Relaxed structures from a DFT study of interstitial vanadium inside the layer in free-standing monolayer 2H-MoTe2

They can include metastable forms and reference structures, such as a clean host or a free molecule. Learned potentials proposed many of the starting structures, and made any amorphous part.

A slab (Mo36Te72V, charge -2, net moment 1 μB), relaxed in HSE06:
109
Lattice="21.0747 0 0 -10.5374 18.2512 0 0 0 20" pbc="T T F"
Te 1.775 5.278 8.112
Te -5.105 17.132 8.109
Te 8.595 17.112 8.108
Te 5.13 17.152 8.134
Te 7.027 2.004 8.217
Te 10.544 2.019 8.207
Te 14.057 1.998 8.228
Te -0.013 2.241 8.196
Te 5.261 5.068 8.221
Te 8.787 5.058 8.225
Te 12.312 5.056 8.221
Te 15.837 5.063 8.224
Te -1.757 5.203 8.155
Te -3.52 8.147 8.204
Te 7.035 8.105 8.212
Te 10.548 8.105 8.215
Te 14.056 8.102 8.213
Te -0.008 8.18 8.214
Te 3.531 8.163 8.211
Te -5.249 11.134 8.202
Te 5.252 11.139 8.199
Te 8.773 11.142 8.217
Te -1.745 11.158 8.197
Te 1.746 11.16 8.199
Te 12.306 11.157 8.229
Te -6.933 14.147 8.183
Te -3.457 14.142 8.206
Te 6.937 14.133 8.19
Te 0.001 14.172 8.197
Te 3.466 14.156 8.211
Te 10.513 14.197 8.24
Te -1.721 17.212 8.218
Te 1.723 17.208 8.204
Te 3.467 1.978 8.296
Te 17.593 1.95 8.307
Te -8.718 17.135 8.266
V 20.045 0.439 10
Mo 1.521 0.906 10.001
Mo 5.295 3.041 10
Mo 8.786 3.014 10
Mo 12.287 3.022 10
Mo 15.803 3.033 10
Mo -1.781 3.297 10
Mo 1.74 3.455 10
Mo 3.513 6.148 10
Mo 7.018 6.082 10
Mo 10.549 6.076 10
Mo 14.069 6.081 10
Mo -3.485 6.152 10
Mo 0.021 6.17 10
Mo -5.267 9.13 10
Mo 5.285 9.137 10
Mo 8.784 9.109 10
Mo 12.305 9.115 10
Mo -1.77 9.166 10
Mo 1.76 9.164 10
Mo -6.966 12.149 10
Mo -3.488 12.132 10
Mo 3.492 12.136 10
Mo 6.979 12.128 10
Mo 10.523 12.146 10
Mo 0 12.163 10
Mo -8.674 15.041 10
Mo 8.635 15.099 10
Mo -5.163 15.181 10
Mo -1.726 15.171 10
Mo 1.719 15.182 10
Mo 5.191 15.175 10
Mo -6.712 17.974 10.001
Mo 6.766 18.049 10
Mo -3.483 18.208 10
Mo 0.006 18.246 10
Mo 3.463 18.181 10
Te 3.468 1.978 11.706
Te 17.593 1.95 11.693
Te -8.717 17.134 11.735
Te 7.027 2.004 11.783
Te 10.544 2.019 11.793
Te 14.057 1.998 11.772
Te -0.013 2.242 11.804
Te 5.261 5.068 11.779
Te 8.787 5.058 11.774
Te 12.312 5.056 11.778
Te 15.837 5.063 11.776
Te -1.757 5.203 11.845
Te -3.52 8.147 11.796
Te 7.035 8.105 11.788
Te 10.548 8.105 11.784
Te 14.055 8.102 11.787
Te -0.008 8.18 11.786
Te 3.531 8.163 11.788
Te -5.249 11.134 11.798
Te 5.252 11.139 11.8
Te 8.772 11.142 11.782
Te -1.745 11.157 11.803
Te 1.747 11.16 11.8
Te 12.305 11.157 11.771
Te -6.933 14.147 11.818
Te -3.457 14.142 11.794
Te 6.937 14.132 11.81
Te 0.001 14.172 11.803
Te 3.466 14.155 11.789
Te 10.512 14.196 11.761
Te -1.721 17.212 11.782
Te 1.723 17.208 11.796
Te 1.775 5.279 11.888
Te -5.105 17.131 11.892
Te 8.595 17.112 11.892
Te 5.13 17.152 11.866

A slab (Mo36Te72V, charge +1), relaxed in rev-vdW-DF2:
109
Lattice="21.2289 0 0 -10.6145 18.3848 0 0 0 20" pbc="T T F"
Te -1.767 5.261 8.061
Te -8.709 17.287 8.061
Te 5.178 17.289 8.061
Te 3.564 2.033 8.19
Te 7.09 2.049 8.182
Te 10.605 2.049 8.181
Te 14.131 2.032 8.189
Te 0.03 2.058 8.243
Te 17.667 2.059 8.247
Te 1.773 5.134 8.19
Te 5.312 5.11 8.196
Te 8.848 5.113 8.185
Te 12.383 5.109 8.198
Te 15.922 5.133 8.188
Te -3.551 8.204 8.196
Te 0.017 8.205 8.194
Te 3.551 8.18 8.183
Te 7.082 8.171 8.186
Te 10.613 8.17 8.184
Te 14.144 8.18 8.183
Te -5.301 11.238 8.179
Te -1.767 11.244 8.184
Te 1.767 11.238 8.18
Te 5.307 11.225 8.181
Te 8.847 11.234 8.197
Te 12.387 11.224 8.183
Te -7.052 14.271 8.196
Te -3.528 14.295 8.184
Te -0.007 14.295 8.182
Te 3.517 14.271 8.195
Te 7.056 14.287 8.191
Te 10.638 14.286 8.189
Te 8.85 17.335 8.244
Te -5.268 17.361 8.194
Te -1.767 17.36 8.18
Te 1.735 17.36 8.196
Mo 7.103 0.01 9.999
Mo 10.591 0.011 9.999
V 19.464 1.022 10.002
Mo 1.833 3.1 10
Mo 5.323 3.054 9.999
Mo 8.848 3.072 9.999
Mo 12.371 3.051 9.999
Mo 15.859 3.103 10
Mo -1.764 3.449 10
Mo -3.514 6.148 9.999
Mo 3.538 6.147 10
Mo 7.084 6.133 9.999
Mo 10.611 6.133 10
Mo 14.16 6.147 9.999
Mo -0.021 6.152 10
Mo -1.766 9.212 9.999
Mo 1.79 9.21 9.999
Mo 5.316 9.191 9.999
Mo 8.849 9.188 9.999
Mo 12.378 9.19 9.999
Mo 15.903 9.211 9.999
Mo 3.536 12.232 9.999
Mo 14.161 12.23 9.999
Mo -3.536 12.257 9.999
Mo 0.001 12.259 9.999
Mo 7.059 12.252 10
Mo 10.634 12.254 10
Mo -8.815 15.33 10
Mo -5.288 15.313 9.999
Mo -1.766 15.321 9.999
Mo 1.752 15.311 9.999
Mo 5.277 15.332 10
Mo 8.85 15.25 10
Mo -10.276 18.193 10
Mo 6.748 18.191 10.001
Mo -7.066 18.356 9.999
Mo 3.535 18.356 10
Te 3.565 2.033 11.81
Te 7.09 2.049 11.816
Te 10.605 2.048 11.818
Te 14.131 2.032 11.81
Te 0.029 2.058 11.758
Te 17.667 2.059 11.755
Te 1.773 5.134 11.81
Te 5.313 5.11 11.803
Te 8.848 5.112 11.814
Te 12.383 5.109 11.802
Te 15.922 5.134 11.811
Te -3.551 8.204 11.803
Te 0.017 8.206 11.805
Te 3.551 8.18 11.816
Te 7.083 8.171 11.814
Te 10.613 8.17 11.815
Te 14.144 8.18 11.816
Te -5.301 11.238 11.82
Te -1.767 11.245 11.814
Te 1.767 11.239 11.818
Te 5.307 11.225 11.818
Te 8.847 11.234 11.802
Te 12.387 11.224 11.816
Te -7.052 14.271 11.803
Te -3.528 14.295 11.814
Te -0.007 14.295 11.816
Te 3.516 14.271 11.804
Te 7.056 14.287 11.809
Te 10.639 14.286 11.811
Te 8.849 17.334 11.758
Te -5.268 17.361 11.804
Te -1.767 17.36 11.818
Te 1.734 17.36 11.803
Te -1.767 5.26 11.938
Te -8.709 17.287 11.938
Te 5.177 17.288 11.939

A slab (Mo36Te72V, net moment 1 μB), relaxed in rev-vdW-DF2:
109
Lattice="21.2289 0 0 -10.6145 18.3848 0 0 0 20" pbc="T T F"
Te -1.769 5.269 8.061
Te -8.703 17.281 8.062
Te 5.168 17.282 8.062
Te 3.557 2.023 8.191
Te 7.087 2.044 8.183
Te 10.605 2.045 8.183
Te 14.134 2.024 8.19
Te 1.762 5.132 8.191
Te 5.304 5.104 8.199
Te 8.846 5.11 8.186
Te 12.388 5.104 8.2
Te 15.928 5.132 8.19
Te -3.549 8.212 8.194
Te 0.012 8.212 8.193
Te 3.545 8.178 8.183
Te 7.08 8.169 8.186
Te 10.611 8.169 8.186
Te 14.146 8.178 8.183
Te -5.301 11.239 8.178
Te -1.769 11.249 8.18
Te 1.763 11.238 8.179
Te 5.305 11.225 8.183
Te 8.846 11.239 8.2
Te 12.387 11.225 8.184
Te -7.046 14.268 8.195
Te -3.525 14.292 8.18
Te -0.012 14.292 8.18
Te 3.509 14.268 8.195
Te 7.051 14.292 8.192
Te 10.64 14.292 8.191
Te -5.265 17.352 8.194
Te -1.768 17.356 8.179
Te 1.729 17.352 8.195
Te 0.023 2.055 8.251
Te 17.669 2.056 8.252
Te 8.847 17.337 8.252
Mo 7.104 0.004 9.998
Mo 10.587 0.005 9.998
V 19.46 1.022 10.002
Mo 5.321 3.046 9.999
Mo 12.371 3.045 9.999
Mo 1.833 3.1 10
Mo 8.846 3.069 9.998
Mo 15.858 3.102 10
Mo -1.767 3.458 10.001
Mo 3.53 6.148 9.999
Mo 7.08 6.13 9.998
Mo 10.611 6.13 9.998
Mo 14.162 6.148 9.998
Mo -3.505 6.164 9.999
Mo -0.034 6.166 9.999
Mo -1.768 9.225 9.998
Mo 1.787 9.214 9.998
Mo 5.313 9.189 9.998
Mo 8.846 9.188 9.999
Mo 12.378 9.189 9.998
Mo 15.904 9.215 9.998
Mo 3.529 12.229 9.999
Mo 14.163 12.229 9.999
Mo -3.534 12.258 9.998
Mo -0.003 12.259 9.998
Mo 7.054 12.254 10
Mo 10.637 12.254 9.999
Mo 8.847 15.246 10.001
Mo -8.797 15.33 10
Mo -5.277 15.304 9.999
Mo -1.768 15.316 9.998
Mo 1.741 15.303 9.999
Mo 5.259 15.331 10
Mo -10.271 18.188 10.001
Mo 6.736 18.187 10.001
Mo -7.059 18.335 10
Mo 3.524 18.337 10
Te 17.668 2.057 11.75
Te 3.558 2.023 11.808
Te 7.087 2.044 11.814
Te 10.605 2.045 11.814
Te 14.133 2.024 11.808
Te 0.024 2.056 11.751
Te 1.763 5.133 11.808
Te 5.304 5.104 11.798
Te 8.846 5.11 11.81
Te 12.387 5.104 11.797
Te 15.928 5.133 11.808
Te -3.549 8.213 11.802
Te 0.012 8.213 11.804
Te 3.545 8.178 11.813
Te 7.08 8.168 11.81
Te 10.612 8.168 11.811
Te 14.146 8.179 11.813
Te -5.3 11.238 11.818
Te -1.769 11.249 11.816
Te 1.763 11.238 11.818
Te 5.304 11.224 11.814
Te 8.846 11.238 11.798
Te 12.388 11.224 11.814
Te -7.045 14.268 11.803
Te -3.525 14.291 11.816
Te -0.012 14.291 11.817
Te 3.508 14.268 11.804
Te 7.051 14.291 11.809
Te 10.641 14.291 11.81
Te 8.847 17.336 11.751
Te -5.264 17.352 11.804
Te -1.768 17.355 11.818
Te 1.728 17.352 11.803
Te -1.769 5.271 11.938
Te -8.702 17.281 11.938
Te 5.166 17.281 11.939

A slab (Mo36Te72V, charge -1, net moment 2 μB), relaxed in r2SCAN+rVV10:
109
Lattice="21.2375 0 0 -10.6187 18.3922 0 0 0 20" pbc="T T F"
Te 14.065 1.987 8.146
Te -1.732 5.287 8.073
Te -8.707 17.289 8.086
Te 5.151 17.303 8.089
Te 3.561 2.032 8.203
Te 7.079 2.044 8.198
Te 10.581 2.038 8.203
Te 1.782 5.139 8.212
Te 5.318 5.112 8.218
Te 8.855 5.113 8.202
Te 12.404 5.09 8.222
Te -3.534 8.239 8.188
Te 0.019 8.235 8.218
Te 3.555 8.19 8.2
Te 7.093 8.18 8.206
Te 10.631 8.17 8.213
Te 14.168 8.17 8.196
Te -5.3 11.24 8.208
Te 5.311 11.239 8.204
Te 12.397 11.23 8.202
Te -1.768 11.266 8.193
Te 1.766 11.253 8.199
Te 8.855 11.253 8.215
Te -7.042 14.271 8.2
Te -3.533 14.3 8.195
Te -0.025 14.298 8.196
Te 3.498 14.278 8.204
Te 7.044 14.315 8.217
Te 10.649 14.312 8.219
Te 1.706 17.347 8.216
Te -5.277 17.359 8.216
Te -1.786 17.359 8.192
Te 0.039 2.046 8.252
Te 17.652 2.102 8.299
Te 15.985 5.11 8.27
Te 8.832 17.369 8.262
Mo 7.1 0.004 10
V 19.471 1.048 10
Mo 5.322 3.048 10
Mo 12.359 3.015 10
Mo 15.702 2.999 10
Mo 1.838 3.094 10
Mo 8.829 3.072 10
Mo -1.676 3.483 10
Mo 7.095 6.138 10
Mo 10.622 6.119 10
Mo -3.404 6.241 10
Mo 0.001 6.185 10
Mo 3.549 6.159 10
Mo 14.164 6.156 10
Mo -5.311 9.203 10
Mo 1.801 9.231 10
Mo 5.32 9.198 10
Mo 8.858 9.202 10
Mo 12.408 9.193 10
Mo -1.779 9.254 10
Mo -7.07 12.245 10
Mo 3.531 12.248 10
Mo -3.527 12.273 10
Mo -0.008 12.271 10
Mo 7.064 12.265 10
Mo 10.644 12.26 10
Mo -8.766 15.34 10
Mo -5.287 15.301 10
Mo -1.781 15.324 10
Mo 1.727 15.296 10
Mo 5.226 15.346 10
Mo 8.843 15.278 10
Mo -10.29 18.195 10
Mo 6.733 18.213 10
Mo -7.069 18.36 10
Mo -0.054 18.388 10
Mo 3.49 18.356 10
Te 0.039 2.046 11.748
Te 17.652 2.102 11.701
Te 15.984 5.111 11.73
Te 8.832 17.369 11.738
Te 3.561 2.032 11.797
Te 7.08 2.044 11.802
Te 10.581 2.038 11.797
Te 1.782 5.139 11.788
Te 5.318 5.112 11.782
Te 8.855 5.113 11.798
Te 12.404 5.09 11.778
Te -3.534 8.239 11.812
Te 0.019 8.235 11.782
Te 3.555 8.19 11.8
Te 7.093 8.18 11.794
Te 10.63 8.17 11.787
Te 14.168 8.17 11.804
Te -5.3 11.24 11.792
Te 5.311 11.239 11.796
Te 12.397 11.23 11.798
Te -1.768 11.266 11.807
Te 1.766 11.253 11.801
Te 8.855 11.253 11.785
Te -7.042 14.271 11.8
Te -3.533 14.3 11.805
Te -0.025 14.298 11.804
Te 3.498 14.278 11.796
Te 7.044 14.315 11.783
Te 10.649 14.312 11.78
Te 1.706 17.347 11.784
Te -5.277 17.359 11.784
Te -1.786 17.359 11.808
Te 14.064 1.987 11.854
Te -1.732 5.287 11.927
Te -8.707 17.289 11.914
Te 5.151 17.302 11.911

A slab (Mo36Te72V, charge -1, net moment 2 μB), relaxed in rev-vdW-DF2:
109
Lattice="21.2289 0 0 -10.6145 18.3848 0 0 0 20" pbc="T T F"
Te -1.763 5.27 8.059
Te -8.702 17.29 8.058
Te 5.164 17.282 8.058
Te 3.56 2.032 8.193
Te 7.086 2.049 8.184
Te 10.604 2.047 8.189
Te 14.128 2.019 8.189
Te 1.769 5.136 8.193
Te 5.309 5.11 8.2
Te 8.849 5.114 8.191
Te 12.392 5.105 8.198
Te 15.942 5.135 8.21
Te -3.546 8.222 8.188
Te 0.012 8.213 8.203
Te 3.546 8.181 8.184
Te 7.083 8.174 8.191
Te 10.616 8.174 8.194
Te 14.152 8.18 8.189
Te -5.298 11.243 8.184
Te 1.761 11.238 8.18
Te 5.304 11.227 8.189
Te 8.846 11.247 8.199
Te 12.389 11.233 8.188
Te -1.768 11.252 8.184
Te -7.037 14.27 8.186
Te -3.525 14.295 8.184
Te -0.016 14.292 8.182
Te 3.504 14.269 8.201
Te 7.041 14.292 8.187
Te 10.648 14.307 8.211
Te -5.267 17.356 8.203
Te -1.773 17.358 8.18
Te 1.723 17.352 8.2
Te 0.025 2.058 8.25
Te 17.668 2.056 8.256
Te 8.844 17.338 8.256
Mo 7.107 0.012 10
Mo 10.578 0.004 10
V 19.462 1.024 10
Mo 1.835 3.105 10
Mo 5.326 3.055 10
Mo 8.841 3.071 10
Mo 12.372 3.051 10
Mo 15.843 3.084 10
Mo -1.757 3.462 10
Mo 7.081 6.134 10
Mo 10.62 6.13 10
Mo 14.154 6.149 10
Mo -3.472 6.191 10
Mo -0.03 6.155 10
Mo 3.538 6.153 10
Mo -5.313 9.217 10
Mo -1.778 9.229 10
Mo 1.792 9.217 10
Mo 5.31 9.189 10
Mo 8.846 9.199 10
Mo 12.386 9.196 10
Mo -7.06 12.243 10
Mo 3.521 12.226 10
Mo -3.533 12.262 10
Mo -0.001 12.261 10
Mo 7.056 12.257 10
Mo 10.632 12.251 10
Mo 8.819 15.244 10
Mo -5.282 15.297 10
Mo -1.768 15.321 10
Mo 1.731 15.302 10
Mo 5.255 15.339 10
Mo -8.757 15.35 10
Mo -10.265 18.198 10
Mo 6.728 18.185 10
Mo -7.07 18.349 10
Mo 3.525 18.332 10
Te 0.025 2.058 11.75
Te 17.668 2.056 11.744
Te 8.844 17.338 11.744
Te 3.56 2.032 11.807
Te 7.086 2.049 11.816
Te 10.604 2.047 11.811
Te 14.128 2.019 11.811
Te 1.769 5.136 11.807
Te 5.309 5.11 11.8
Te 8.849 5.114 11.809
Te 12.391 5.105 11.802
Te 15.942 5.135 11.791
Te -3.546 8.222 11.813
Te 0.012 8.212 11.797
Te 3.546 8.181 11.816
Te 7.083 8.174 11.809
Te 10.616 8.174 11.806
Te 14.152 8.18 11.812
Te -5.298 11.243 11.816
Te 1.761 11.238 11.82
Te 5.304 11.227 11.811
Te 8.846 11.247 11.801
Te 12.389 11.233 11.812
Te -1.768 11.252 11.816
Te -7.037 14.27 11.814
Te -3.525 14.296 11.816
Te -0.016 14.292 11.818
Te 3.504 14.269 11.798
Te 7.041 14.292 11.813
Te 10.648 14.307 11.789
Te -5.267 17.356 11.797
Te -1.773 17.358 11.82
Te 1.723 17.352 11.8
Te -1.763 5.27 11.941
Te -8.702 17.29 11.942
Te 5.164 17.282 11.942

A slab (Mo36Te72V, charge -2, net moment 1 μB), relaxed in rev-vdW-DF2:
109
Lattice="21.2289 0 0 -10.6145 18.3848 0 0 0 20" pbc="T T F"
Te -1.764 5.337 8.089
Te 1.784 5.305 8.093
Te -5.213 17.294 8.093
Te 5.177 17.263 8.086
Te 7.053 2.03 8.193
Te 10.617 2.038 8.188
Te 14.181 2.003 8.199
Te 0.018 2.293 8.154
Te 5.287 5.103 8.196
Te 8.844 5.094 8.203
Te 12.412 5.087 8.203
Te 15.984 5.095 8.221
Te 3.556 8.226 8.19
Te 7.081 8.159 8.189
Te 10.624 8.153 8.189
Te 14.164 8.161 8.193
Te -3.55 8.257 8.177
Te -0.001 8.273 8.198
Te -5.303 11.25 8.177
Te 5.295 11.227 8.174
Te 8.835 11.216 8.21
Te 12.4 11.219 8.201
Te -1.768 11.277 8.175
Te 1.758 11.262 8.176
Te 10.613 14.238 8.157
Te -7.05 14.297 8.205
Te -3.515 14.279 8.179
Te -0.012 14.298 8.174
Te 3.495 14.262 8.192
Te 7.023 14.259 8.183
Te -8.867 17.316 8.243
Te 1.735 17.343 8.19
Te -1.766 17.356 8.2
Te 3.448 1.981 8.3
Te 17.809 1.971 8.288
Te 8.823 17.25 8.257
Mo 10.609 0.001 10
V 1.423 0.896 10
Mo 19.806 0.895 10
Mo 8.84 3.04 10
Mo 12.395 3.032 10
Mo 15.937 3.026 10
Mo 5.3 3.063 10
Mo 1.747 3.448 10
Mo -1.711 3.497 10
Mo 7.061 6.123 10
Mo 10.629 6.113 10
Mo 14.186 6.123 10
Mo -3.476 6.248 10
Mo 0.018 6.232 10
Mo 3.531 6.194 10
Mo -5.312 9.226 10
Mo 5.322 9.209 10
Mo 8.849 9.159 10
Mo 12.392 9.168 10
Mo -1.789 9.272 10
Mo 1.782 9.253 10
Mo -7.039 12.243 10
Mo 3.523 12.227 10
Mo 7.023 12.23 10
Mo 10.624 12.231 10
Mo -3.531 12.255 10
Mo -0.004 12.276 10
Mo 8.835 15.131 10
Mo 12.35 15.199 10
Mo -5.229 15.328 10
Mo -1.762 15.297 10
Mo 1.731 15.298 10
Mo 5.232 15.303 10
Mo -6.863 18.138 10
Mo 6.802 18.115 10
Mo 3.521 18.309 10
Mo -3.55 18.36 10
Te 3.448 1.981 11.7
Te 17.809 1.971 11.712
Te 8.822 17.25 11.743
Te 7.053 2.03 11.807
Te 10.617 2.038 11.812
Te 14.181 2.003 11.801
Te 0.018 2.293 11.847
Te 5.287 5.103 11.804
Te 8.844 5.094 11.797
Te 12.412 5.087 11.797
Te 15.984 5.095 11.779
Te 3.556 8.226 11.81
Te 7.081 8.159 11.811
Te 10.624 8.153 11.811
Te 14.164 8.161 11.807
Te -3.55 8.257 11.823
Te -0.001 8.274 11.802
Te -5.303 11.25 11.823
Te 5.295 11.227 11.826
Te 8.835 11.216 11.79
Te 12.4 11.219 11.799
Te -1.768 11.277 11.825
Te 1.757 11.262 11.825
Te 10.613 14.238 11.843
Te -7.05 14.297 11.795
Te -3.515 14.279 11.821
Te -0.012 14.298 11.826
Te 3.495 14.262 11.808
Te 7.023 14.259 11.817
Te -8.867 17.315 11.757
Te 1.735 17.343 11.81
Te -1.766 17.356 11.8
Te -1.764 5.337 11.911
Te 1.784 5.305 11.907
Te -5.213 17.294 11.907
Te 5.177 17.263 11.914
